Relaxed point defects in CdGeN2 (Pna21)

Each is one defect in a periodic cell, named by the atoms that it adds and removes. Nearby atoms may have rearranged, and its site needn't be the most stable one. Unless it was free, the lattice is the bulk crystal's, which may come from another functional.

Ge in place of one N atom (Cd16Ge17N31, charge +1), relaxed in r2SCAN:
64
Lattice="-5.613 -6.8918 5.4262 5.613 -6.8918 5.4262 -5.613 6.8918 5.4262" pbc="T T T"
N 0.649 -2.376 2.224
N -2.148 -1.059 2.224
Ge -0.35 -0.897 2.713
N -3.028 -2.78 4.566
N -0.251 -0.623 4.554
N 2.149 -5.831 4.945
N -0.603 -4.495 4.929
N -3.441 -5.75 4.987
N -3.432 1.071 4.962
Ge -5.231 -6.023 5.422
Ge 0.364 -5.999 5.447
Ge 3.141 -4.323 5.405
Cd 0.454 -2.571 5.426
Cd -2.333 -0.845 5.43
Ge -2.455 2.596 5.442
Cd -5.162 4.292 5.413
Ge -2.376 -4.288 5.458
Ge -5.23 0.86 5.451
N -5.3 -6.302 7.26
N 0.285 -6.253 7.287
N -2.317 -4.131 7.307
N 2.964 -4.094 7.254
N -5.362 0.687 7.302
N -2.589 2.79 7.28
Ge -5.117 -2.61 7.468
N 0.637 -9.258 7.701
N -2.186 -7.966 7.673
N 0.646 -2.35 7.652
N -2.07 -1.035 7.662
N -7.948 -0.944 7.694
Ge 2.469 -9.451 8.124
Ge -0.401 -7.736 8.127
Cd 2.31 -6.091 8.148
Cd -3.227 -5.988 8.117
Ge -0.298 -0.832 8.143
Cd -3.263 0.814 8.137
Cd -6.043 2.63 8.134
Ge -3.182 -9.469 8.153
Cd -6.357 -4.671 8.219
Cd -0.292 -4.305 8.172
Ge -2.926 -2.598 8.164
Ge -6.175 -0.711 8.217
N -3.063 -9.677 9.997
N -0.277 -7.535 9.998
N -8.674 -2.792 9.985
N -3.005 -2.783 10.024
N -0.21 -0.655 9.993
N -5.973 -0.598 10.062
N -0.718 -11.519 10.265
Cd 0.379 -9.62 10.373
N -3.417 -5.79 10.352
N -6.234 -4.494 10.415
N -0.608 -4.535 10.387
Ge -5.193 -6.021 10.846
Cd -5.136 -2.538 10.82
Cd -2.314 -0.814 10.831
Cd -2.373 -7.731 10.863
Ge -2.396 -4.316 10.868
Cd -8.055 -0.833 10.875
N -5.317 -6.221 12.68
N -2.512 -4.069 12.706
Cd -6.115 -4.328 13.438
Ge -3.192 -9.429 13.569
Cd -3.308 -5.913 13.609
